Relaxed structures from a DFT study of a Si dangling bond (backed by three C) near the interface of SiO2 on 4H-SiC(1-100)

They can include metastable forms and reference structures, such as a clean host or a free molecule. Learned potentials proposed many of the starting structures, and made any amorphous part.

A periodic cell (C160H7O138Si224, charge -1), relaxed in HSE06:
529
Lattice="12.3112 10.0772 0 -12.3112 10.0772 0 -0.1149 0.7693 25.09" pbc="T T T"
Si -4.682 5.167 0.199
Si 4.532 5.28 0.187
C -4.541 7.072 0.21
C 7.77 7.073 0.211
C -7.697 7.193 0.167
C 4.614 7.193 0.166
H -9.268 10.028 0.188
H 3.043 10.028 0.188
Si -4.682 15.245 0.198
Si 4.532 15.356 0.187
Si 1.485 5.294 0.331
C 1.497 7.184 0.253
Si 1.484 15.372 0.331
C 1.497 17.262 0.254
Si -1.558 5.145 0.371
C -1.563 7.037 0.38
Si -1.558 15.223 0.37
C -1.564 17.114 0.38
Si 3.032 2.786 1.134
C -3.155 4.541 1.143
Si -9.247 7.762 1.144
Si -6.139 7.77 1.068
Si 3.064 7.762 1.143
Si 6.172 7.771 1.068
Si 3.032 12.863 1.134
C -3.155 14.618 1.142
C -6.232 14.654 1.062
C 6.08 14.654 1.062
Si -0.011 2.649 1.175
Si -3.121 2.696 1.243
C -0.005 4.536 1.189
C 3.04 4.679 1.196
Si -3.091 7.756 1.213
Si -0.025 7.76 1.197
Si 9.22 7.756 1.214
C -9.261 9.63 1.211
C -0.07 9.638 1.21
C 3.05 9.63 1.211
C -6.137 9.654 1.176
C -3.113 9.652 1.197
C 6.175 9.654 1.176
C 9.198 9.652 1.198
Si -0.01 12.726 1.174
Si -6.209 12.769 1.153
Si -3.121 12.774 1.243
Si 6.102 12.768 1.153
C -0.006 14.613 1.188
C 3.04 14.756 1.196
Si -0.025 17.837 1.197
C -0.07 19.716 1.21
C 1.536 2.087 2.041
Si -7.712 10.28 2.035
Si 4.599 10.28 2.036
C -7.755 12.179 2.013
C 1.535 12.164 2.04
C 4.556 12.179 2.013
C -1.562 2.08 2.084
Si -10.805 10.271 2.055
Si -4.64 10.267 2.105
Si -1.582 10.263 2.11
Si 1.506 10.271 2.055
Si 7.67 10.267 2.105
Si 10.729 10.263 2.111
C -4.673 12.163 2.079
C -1.563 12.157 2.083
C 7.638 12.163 2.079
Si -6.196 5.217 2.885
Si -3.127 5.212 2.927
Si 6.115 5.218 2.885
C -6.157 7.116 2.862
C 3.059 7.138 2.928
C 6.154 7.116 2.862
Si -3.127 15.289 2.927
C 3.06 17.215 2.928
Si -0.023 5.201 2.96
Si 3.05 5.252 2.96
C -3.099 7.107 2.96
C -0.02 7.101 2.953
Si -0.024 15.278 2.96
Si 3.05 15.328 2.96
C -3.099 17.185 2.96
C -0.021 17.178 2.953
Si -1.565 2.704 3.844
Si 1.518 2.707 3.824
C -4.663 4.594 3.808
C -1.579 4.591 3.823
C 1.516 4.596 3.849
C 4.59 4.6 3.812
Si -4.643 7.735 3.821
Si -1.559 7.732 3.846
Si 1.519 7.747 3.834
Si 7.668 7.735 3.822
Si -7.702 7.752 3.792
Si 4.609 7.753 3.793
C -10.806 9.635 3.829
C -7.711 9.641 3.812
C 1.505 9.635 3.829
C 4.6 9.641 3.812
Si -7.736 12.787 3.805
Si -4.655 12.784 3.838
Si -1.565 12.781 3.844
Si 1.518 12.783 3.824
Si 4.575 12.786 3.806
Si 7.655 12.783 3.839
C -4.663 14.671 3.808
C -1.58 14.668 3.822
C 1.516 14.673 3.848
C 4.59 14.677 3.811
Si -1.559 17.809 3.846
Si 1.518 17.824 3.833
C -4.638 9.623 3.856
C -1.571 9.62 3.861
C 7.673 9.623 3.856
C 10.741 9.62 3.861
Si -0.027 0.184 4.729
C -0.025 2.081 4.713
Si -9.259 10.261 4.705
Si -6.183 10.264 4.715
Si -3.103 10.259 4.741
Si -0.027 10.261 4.729
Si 3.053 10.261 4.708
Si 6.127 10.264 4.717
Si 9.208 10.259 4.741
C -9.263 12.157 4.703
C -6.196 12.157 4.694
C -3.107 12.156 4.72
C -0.025 12.159 4.712
C 3.048 12.157 4.703
C 6.115 12.157 4.694
C 9.204 12.156 4.72
Si -4.651 5.225 5.592
Si -1.572 5.225 5.602
Si 1.508 5.227 5.623
Si 4.591 5.228 5.589
C -7.71 7.123 5.575
C -4.641 7.117 5.594
C -1.562 7.115 5.614
C 1.515 7.121 5.613
C 4.601 7.123 5.576
C 7.669 7.117 5.594
Si -4.65 15.304 5.592
Si -1.572 15.302 5.602
Si 1.509 15.302 5.623
Si 4.591 15.303 5.59
C -1.563 17.192 5.613
C 1.514 17.197 5.611
Si -0.034 2.707 6.486
C -3.105 4.594 6.482
C -0.041 4.596 6.498
C 3.055 4.596 6.496
Si -6.176 7.744 6.477
Si -3.102 7.742 6.494
Si -0.028 7.743 6.508
Si 3.062 7.743 6.49
Si 6.135 7.746 6.48
C -9.262 9.63 6.48
C -6.178 9.631 6.482
C -3.096 9.631 6.505
C -0.029 9.63 6.496
C 3.05 9.63 6.48
C 6.132 9.632 6.482
C 9.216 9.631 6.503
Si -9.267 12.783 6.474
Si -6.185 12.782 6.462
Si -3.1 12.782 6.494
Si -0.032 12.783 6.487
Si 3.045 12.78 6.477
Si 6.124 12.779 6.464
Si 9.209 12.781 6.495
C -6.189 14.668 6.466
C -3.106 14.671 6.482
C -0.042 14.673 6.498
C 3.055 14.672 6.496
C 6.122 14.668 6.466
Si -3.102 17.821 6.494
Si -0.029 17.818 6.506
Si 3.061 17.817 6.486
C -0.028 19.707 6.498
C -7.722 12.154 7.324
C 4.59 12.154 7.326
C 7.665 12.156 7.35
C -1.559 2.087 7.393
C 1.498 2.079 7.354
Si -10.803 10.261 7.375
Si -7.721 10.259 7.355
Si -4.638 10.263 7.372
Si -1.557 10.265 7.396
Si 1.509 10.261 7.379
Si 4.591 10.258 7.365
Si 7.672 10.262 7.374
Si 10.752 10.265 7.396
C -4.646 12.156 7.35
C -1.56 12.164 7.393
C 1.498 12.156 7.355
C -6.167 7.115 8.242
C 6.144 7.116 8.244
Si -6.189 15.304 8.236
Si 6.121 15.298 8.236
Si -3.103 5.226 8.263
Si -0.05 5.226 8.283
Si 3.055 5.225 8.284
C -3.1 7.12 8.266
C -0.037 7.118 8.287
C 3.063 7.117 8.271
Si -3.102 15.306 8.263
Si -0.049 15.301 8.283
Si 3.055 15.297 8.285
C -3.1 17.197 8.265
C -0.037 17.195 8.285
C 3.062 17.193 8.269
Si 1.486 2.697 9.123
C -4.654 4.593 9.091
C 1.489 4.585 9.145
Si -7.689 7.728 9.142
Si -4.635 7.747 9.149
C -7.714 9.614 9.117
C -4.629 9.633 9.139
C 1.503 9.631 9.145
C 4.598 9.614 9.121
C 7.682 9.634 9.134
Si -7.718 12.784 9.076
Si -4.646 12.786 9.118
Si 1.492 12.77 9.129
Si 4.593 12.774 9.085
Si 7.659 12.78 9.122
C -4.655 14.671 9.092
C 1.488 14.664 9.145
Si -1.561 2.711 9.184
C -1.584 4.604 9.207
C 4.609 4.594 9.165
Si -1.579 7.748 9.183
Si 1.516 7.748 9.155
Si 4.623 7.737 9.15
Si 7.675 7.753 9.151
C -10.809 9.628 9.15
C -1.554 9.637 9.17
C 10.758 9.637 9.17
Si -1.556 12.789 9.184
C -1.584 14.681 9.207
C 4.608 14.669 9.164
Si -1.581 17.825 9.181
Si 1.513 17.818 9.151
C -9.258 12.121 9.902
C -6.201 12.146 9.948
C 3.051 12.119 9.903
C 6.111 12.143 9.949
Si -9.25 10.225 10.002
Si 3.07 10.221 10.033
Si -6.182 10.264 9.985
Si -3.091 10.273 10.04
Si 6.123 10.259 10.014
Si 9.212 10.271 10.041
C -3.114 12.156 10.012
C 9.196 12.155 10.011
C -0.014 2.096 10.101
Si -0.017 10.267 10.079
C -0.014 12.173 10.1
Si -0.024 20.346 10.08
Si -4.666 5.23 10.838
Si -4.663 15.317 10.838
Si 1.48 5.237 10.912
C -7.645 7.11 10.924
C -4.63 7.133 10.928
C 1.517 7.122 10.925
C 4.667 7.115 10.931
C 7.682 7.132 10.928
Si 1.482 15.31 10.913
C 1.516 17.203 10.924
Si 4.648 5.229 10.977
Si -1.598 5.255 11.015
C -1.602 7.149 10.987
Si -1.595 15.333 11.014
Si 4.647 15.287 10.98
C -1.6 17.226 10.982
Si -9.277 12.777 11.598
Si 3.057 12.766 11.604
C 3.032 4.584 11.73
C -6.173 9.678 11.749
Si 6.045 12.734 11.707
Si -6.242 12.755 11.699
C 3.027 14.668 11.731
C -3.193 4.562 11.775
Si 3.11 7.718 11.773
Si -6.136 7.803 11.821
Si -0.027 7.764 11.8
Si 6.178 7.827 11.832
C -9.235 9.566 11.782
C 3.068 9.568 11.778
C -3.09 9.696 11.828
C 6.148 9.678 11.752
C 9.226 9.697 11.827
Si -3.099 12.762 11.783
Si 9.201 12.758 11.784
C -6.104 14.625 11.845
C -3.192 14.64 11.774
C 6.211 14.623 11.84
Si -0.033 17.837 11.799
Si 3.109 17.767 11.766
Si -0.015 2.75 11.916
C -0.048 4.645 11.92
Si -3.138 7.82 11.863
C -0.022 9.626 11.872
Si -0.003 12.824 11.918
C -0.049 14.724 11.919
Si -3.138 17.899 11.863
C -0.017 19.702 11.876
C 1.615 2.049 12.641
Si -7.719 10.279 12.635
C 1.621 12.127 12.641
C -7.796 12.168 12.575
C -4.707 12.199 12.62
C 4.515 12.185 12.57
C 7.6 12.194 12.621
C -1.577 2.086 12.701
Si -10.74 10.22 12.676
Si 1.586 10.218 12.669
Si -4.662 10.334 12.654
Si 7.634 10.325 12.656
C -1.574 12.163 12.703
Si -1.543 10.29 12.782
Si 10.758 10.291 12.779
Si 4.594 10.207 12.886
O -3.62 4.943 13.126
O -3.615 15.014 13.128
O 3.269 6.918 13.216
O 3.273 17 13.218
O -0.08 7.098 13.3
O -0.081 17.178 13.299
Si 2.982 5.335 13.432
Si 2.982 15.405 13.436
O -5.928 7.512 13.45
O 6.414 7.48 13.45
O -3.343 7.57 13.495
Si -5.157 14.523 13.504
Si 7.149 14.514 13.496
O -3.322 17.639 13.493
Si 0.078 5.506 13.605
Si 0.077 15.583 13.603
H -1.647 2.475 13.725
H -1.642 12.553 13.726
O 2.123 2.519 13.923
O 2.126 12.601 13.922
O -4.999 12.91 13.858
O 7.322 12.91 13.861
H -7.679 9.83 14.041
Si 3.774 12.848 14.099
Si -8.55 12.857 14.106
O 1.558 5.236 14.178
O -10.574 9.718 14.209
O -4.703 9.733 14.171
O 1.665 9.713 14.207
O 7.65 9.723 14.175
O 1.555 15.33 14.181
O 3.994 4.402 14.307
Si -4.655 8.107 14.319
Si 7.67 8.101 14.317
O 3.987 14.486 14.32
O -1.493 9.831 14.36
O 10.834 9.838 14.357
O -5.691 5.116 14.83
O -0.919 5.097 14.809
O -0.925 15.171 14.802
O -5.668 15.183 14.851
O -8.116 12.167 15.475
O 4.191 12.192 15.49
Si 1.765 9.014 15.647
O 2.787 7.75 15.741
O 2.802 17.827 15.743
Si 1.771 19.085 15.654
O -4.654 7.84 15.914
O 7.675 7.824 15.915
Si -1.119 9.421 15.886
Si -1.116 19.503 15.882
O 0.24 8.537 15.977
O 0.246 18.617 15.957
Si -0.959 4.693 16.372
O 5.074 6.417 16.444
Si -0.974 14.766 16.365
Si -6.206 15.248 16.366
Si 6.113 15.241 16.356
O -1.281 3.11 16.46
O -7.216 6.425 16.457
O -1.29 13.182 16.456
O -2.351 8.689 16.606
O -2.341 18.771 16.608
O -10.014 10.105 16.738
O 2.294 10.111 16.73
Si -8.312 7.533 16.826
Si 3.991 7.543 16.814
O -0.805 10.708 16.794
O 11.524 10.709 16.788
Si -8.105 12.92 16.905
Si 4.199 12.936 16.914
O -6.822 13.87 16.95
O 5.488 13.885 16.971
O 2.963 3.854 17.103
O 0.466 4.933 17.14
O -2.157 5.461 17.116
O -7.675 9.031 17.087
O 4.634 9.033 17.09
O 2.96 13.955 17.123
O 0.446 15.014 17.142
O -2.188 15.528 17.089
O -4.857 5.266 17.203
Si -3.804 8.362 17.227
Si 8.515 8.361 17.226
O -4.896 15.358 17.257
Si -0.607 2.043 17.469
Si -0.61 12.12 17.467
O 0.94 2.43 17.722
Si -8.709 10.155 17.706
Si 3.6 10.165 17.694
O 0.936 12.512 17.711
Si 1.542 3.929 17.842
Si 1.531 14.013 17.842
O -8.115 11.65 17.916
O 4.185 11.662 17.923
Si -3.511 5.538 17.995
O -4.53 9.644 17.966
O 7.788 9.641 17.964
Si -3.519 15.619 18.001
O 3.269 7.117 18.21
O 3.269 17.193 18.216
O -3.649 7.145 18.323
O -3.63 17.227 18.328
O -1.272 2.144 18.93
O -1.268 12.229 18.932
O -3.452 4.376 19.144
O -3.441 14.453 19.147
O -9.111 9.608 19.179
O 3.194 9.614 19.169
O 1.816 4.334 19.38
O 1.79 14.417 19.383
Si 3.337 8.04 19.539
Si -4.301 10.212 19.5
Si 8.012 10.211 19.498
Si -8.974 8.031 19.551
O -2.733 9.801 19.645
O 9.581 9.804 19.646
O -4.434 11.873 19.782
O 7.88 11.873 19.782
O -7.503 7.785 20.16
O 4.807 7.793 20.155
Si -3.766 13.34 20.31
Si 8.544 13.34 20.309
O -0.615 8.184 20.367
O -0.614 18.265 20.369
Si -1.037 2.182 20.53
O 2.083 7.644 20.453
O -5.309 9.326 20.471
O 7.004 9.326 20.469
Si -1.039 12.258 20.533
O 2.08 17.714 20.458
Si -1.644 9.392 20.761
Si -1.644 19.473 20.763
Si 1.208 4.355 20.875
Si 1.197 14.432 20.882
O 0.187 3.11 21.016
O 0.18 13.185 21.031
O -2.415 2.816 21.084
O 0.408 5.761 21.054
Si 0.623 7.369 21.07
Si -6.209 8.081 21.074
Si 6.1 8.083 21.07
O -0.79 10.743 21.057
O 11.522 10.746 21.06
O -2.419 12.886 21.088
O 0.397 15.839 21.067
Si 0.617 17.445 21.076
O -5.385 6.691 21.255
O 6.923 6.691 21.253
O -4.538 14.274 21.433
O 7.775 14.272 21.434
O 2.429 4.154 21.956
O -2.63 8.981 21.965
O 9.682 8.983 21.967
O 2.425 14.234 21.956
Si -4.518 5.656 22.17
Si -4.521 15.736 22.168
O -3.079 6.434 22.36
O -3.082 16.514 22.358
O -6.824 8.36 22.536
O 5.486 8.361 22.533
O 0.64 7.905 22.581
O 0.638 17.987 22.584
Si -2.936 7.893 23.084
O -9.371 8.984 23.142
O 2.94 8.984 23.142
Si -2.938 17.972 23.084
Si 2.74 4.514 23.504
Si 2.739 14.592 23.504
Si -7.833 8.938 23.631
Si 4.478 8.938 23.63
O -4.997 5.475 23.722
Si 1.411 8.797 23.663
O -11.544 10.307 23.707
O 0.765 10.304 23.705
O -4.998 15.553 23.721
Si 1.412 18.877 23.665
O 4.09 5.423 23.768
O -7.338 10.499 23.76
O 4.974 10.499 23.76
O 4.089 15.501 23.767
O 1.457 5.425 23.923
O -4.306 8.24 23.928
O 8.004 8.241 23.929
O -1.816 10.948 23.917
O 10.496 10.948 23.917
O -4.66 10.979 23.884
O 7.652 10.98 23.884
O 1.457 15.504 23.923
H -1.622 5.501 24.049
H -1.623 15.578 24.049
O -1.662 8.113 24.066
O -1.664 18.19 24.066
Si -0.327 1.039 24.587
O 2.859 3.269 24.577
Si -0.327 11.115 24.587
Si -6.133 11.197 24.577
Si 6.178 11.197 24.577
Si -3.238 11.285 24.625
Si 9.073 11.285 24.626
O 2.858 13.347 24.577
O -0.091 2.655 24.786
O -0.091 12.731 24.786
O -6.346 12.804 24.765
O 5.965 12.804 24.765
O -3.227 12.905 24.833
O 9.085 12.905 24.833
